Relaxed crystal structures

Y4GaTe3 (P2/c), relaxed in r2SCAN+rVV10:
{"group": "P2/c", "cell": {"a": 7.511, "b": 8.646, "c": 7.437, "beta": 109.29}, "sites": [["Y", "4g", 0.2266, 0.114, 0.0016], ["Y", "4g", 0.2334, 0.3538, 0.4813], ["Ga", "2e", 0, 0.1228, 0.25], ["Te", "2e", 0, 0.6217, 0.25], ["Te", "2f", 0.5, 0.3807, 0.25], ["Te", "2f", 0.5, 0.8748, 0.25]]}

Ac5GaTe4 (I4/m), relaxed in r2SCAN+rVV10:
{"group": "I4/m", "cell": {"a": 10.566, "c": 6.662}, "sites": [["Ga", "2a", 0, 0, 0], ["Ac", "2b", 0, 0, 0.5], ["Ac", "8h", 0.0966, 0.2836, 0], ["Te", "8h", 0.1957, 0.5941, 0]]}

La5GaTe4 (I4/m), relaxed in r2SCAN+rVV10:
{"group": "I4/m", "cell": {"a": 10.19, "c": 6.437}, "sites": [["La", "2a", 0, 0, 0], ["La", "8h", 0.2146, 0.4033, 0], ["Ga", "2b", 0, 0, 0.5], ["Te", "8h", 0.095, 0.6968, 0]]}

La5GaTe4 (I4/m), relaxed in PBEsol:
{"group": "I4/m", "cell": {"a": 10.066, "c": 6.358}, "sites": [["La", "2a", 0, 0, 0], ["La", "8h", 0.2109, 0.4022, 0], ["Ga", "2b", 0, 0, 0.5], ["Te", "8h", 0.0956, 0.6972, 0]]}

CuGa2Te4 (I-42m), relaxed in r2SCAN+rVV10:
{"group": "I-42m", "cell": {"a": 5.72, "c": 12.287}, "sites": [["Cu", "2a", 0, 0, 0], ["Ga", "4d", 0, 0.5, 0.25], ["Te", "8i", 0.2353, 0.2353, 0.385]]}

Sc7Ga2Te2 (Imm2), relaxed in r2SCAN+rVV10:
{"group": "Imm2", "cell": {"a": 4.054, "b": 13.802, "c": 8.863}, "sites": [["Sc", "2a", 0, 0, 0], ["Sc", "4d", 0, 0.1316, 0.3998], ["Sc", "4d", 0, 0.315, 0.6136], ["Sc", "4d", 0, 0.3533, 0.2462], ["Ga", "4d", 0, 0.2312, 0.9223], ["Te", "2a", 0, 0, 0.6573], ["Te", "2b", 0, 0.5, 0.7595]]}

Sc7Ga2Te2 (C2/m), relaxed in r2SCAN+rVV10:
{"group": "C2/m", "cell": {"a": 16.564, "b": 3.988, "c": 15.504, "beta": 105.19}, "sites": [["Sc", "2a", 0, 0, 0], ["Sc", "2d", 0, 0.5, 0.5], ["Sc", "4i", 0.5762, 0, 0.1709], ["Sc", "4i", 0.6619, 0, 0.9778], ["Sc", "4i", 0.7815, 0, 0.1979], ["Sc", "4i", 0.1906, 0, 0.3123], ["Sc", "4i", 0.0071, 0, 0.3448], ["Sc", "4i", 0.1778, 0, 0.531], ["Ga", "4i", 0.1738, 0, 0.1106], ["Ga", "4i", 0.6268, 0, 0.3961], ["Te", "4i", 0.9376, 0, 0.1532], ["Te", "4i", 0.368, 0, 0.3389]]}

Sc7Ga2Te2 (Imm2), relaxed in PBEsol:
{"group": "Imm2", "cell": {"a": 4.022, "b": 13.671, "c": 8.791}, "sites": [["Sc", "2a", 0, 0, 0], ["Sc", "4d", 0, 0.1312, 0.3983], ["Sc", "4d", 0, 0.3138, 0.6155], ["Sc", "4d", 0, 0.3544, 0.2442], ["Ga", "4d", 0, 0.2299, 0.922], ["Te", "2a", 0, 0, 0.6562], ["Te", "2b", 0, 0.5, 0.7588]]}

Sc7Ga2Te2 (C2/m), relaxed in PBEsol:
{"group": "C2/m", "cell": {"a": 16.389, "b": 3.914, "c": 15.523, "beta": 105.12}, "sites": [["Sc", "2a", 0, 0, 0], ["Sc", "2d", 0, 0.5, 0.5], ["Sc", "4i", 0.5758, 0, 0.1718], ["Sc", "4i", 0.6634, 0, 0.9753], ["Sc", "4i", 0.7833, 0, 0.1992], ["Sc", "4i", 0.1903, 0, 0.3104], ["Sc", "4i", 0.0074, 0, 0.3426], ["Sc", "4i", 0.1775, 0, 0.533], ["Ga", "4i", 0.1748, 0, 0.1091], ["Ga", "4i", 0.6297, 0, 0.3988], ["Te", "4i", 0.9378, 0, 0.1527], ["Te", "4i", 0.3689, 0, 0.3384]]}
